Relaxed point defects in Ba3Ge4Se (I4/mcm)

Each is one defect in a periodic cell, named by the atoms that it adds and removes. Nearby atoms may have rearranged, and its site needn't be the most stable one. Unless it was free, the lattice is the bulk crystal's, which may come from another functional.

One Se vacancy (Ba24Ge32Se7, net moment 0.8 μB), relaxed in r2SCAN:
63
Lattice="-8.8554 -8.8554 0 0 -17.7108 0 -17.7108 -17.7108 12.835" pbc="T T T"
Ba -7.288 -20.567 0
Ba -2.875 -19.329 0
Ba -5.999 -16.143 0
Ba -1.619 -14.836 0
Se -4.428 -13.283 0
Ba -7.237 -11.73 0
Ba -2.857 -10.423 0
Se 0 -8.855 0
Ba -5.981 -7.237 0
Ba -1.568 -5.999 0
Se -4.428 -4.428 0
Ge -7.959 -23.113 2.325
Ge -9.794 -21.228 2.343
Ge -5.338 -18.649 2.343
Ge -3.453 -16.815 2.325
Ge -7.917 -14.193 2.343
Ge -9.751 -12.309 2.325
Ge -5.402 -9.751 2.325
Ge -3.518 -7.917 2.343
Ba -13.283 -22.139 3.212
Ba -8.855 -17.711 3.202
Ba -13.283 -13.283 3.212
Ba -8.855 -8.855 3.249
Ge -14.18 -25.627 4.035
Ge -7.916 -21.242 4.035
Ge -12.386 -18.65 4.035
Ge -9.794 -14.18 4.035
Ge -12.346 -27.504 4.063
Ge -9.794 -23.076 4.063
Ge -14.22 -16.773 4.063
Ge -7.917 -12.346 4.063
Ba -16.128 -32.566 6.418
Ba -14.852 -28.143 6.418
Ba -11.711 -24.983 6.418
Ba -16.134 -23.707 6.418
Se -13.283 -22.139 6.418
Ba -10.432 -20.57 6.418
Ba -14.855 -19.294 6.418
Se -8.855 -17.711 6.418
Ba -11.715 -16.134 6.418
Se -13.283 -13.283 6.418
Ba -10.438 -11.711 6.418
Se -8.855 -8.855 6.418
Ge -18.649 -31.931 8.772
Ge -16.772 -30.097 8.8
Ge -12.346 -27.504 8.772
Ge -14.18 -25.627 8.8
Ge -18.65 -23.035 8.8
Ge -16.773 -21.202 8.772
Ge -12.386 -18.65 8.8
Ge -14.22 -16.773 8.772
Ba -17.711 -26.566 9.633
Ba -13.283 -22.139 9.624
Ba -17.711 -17.711 9.586
Ba -13.283 -13.283 9.624
Ge -23.049 -36.36 10.492
Ge -21.164 -34.526 10.51
Ge -16.815 -31.968 10.51
Ge -18.649 -30.084 10.492
Ge -23.113 -27.462 10.51
Ge -21.228 -25.628 10.492
Ge -16.772 -23.049 10.492
Ge -18.607 -21.164 10.51
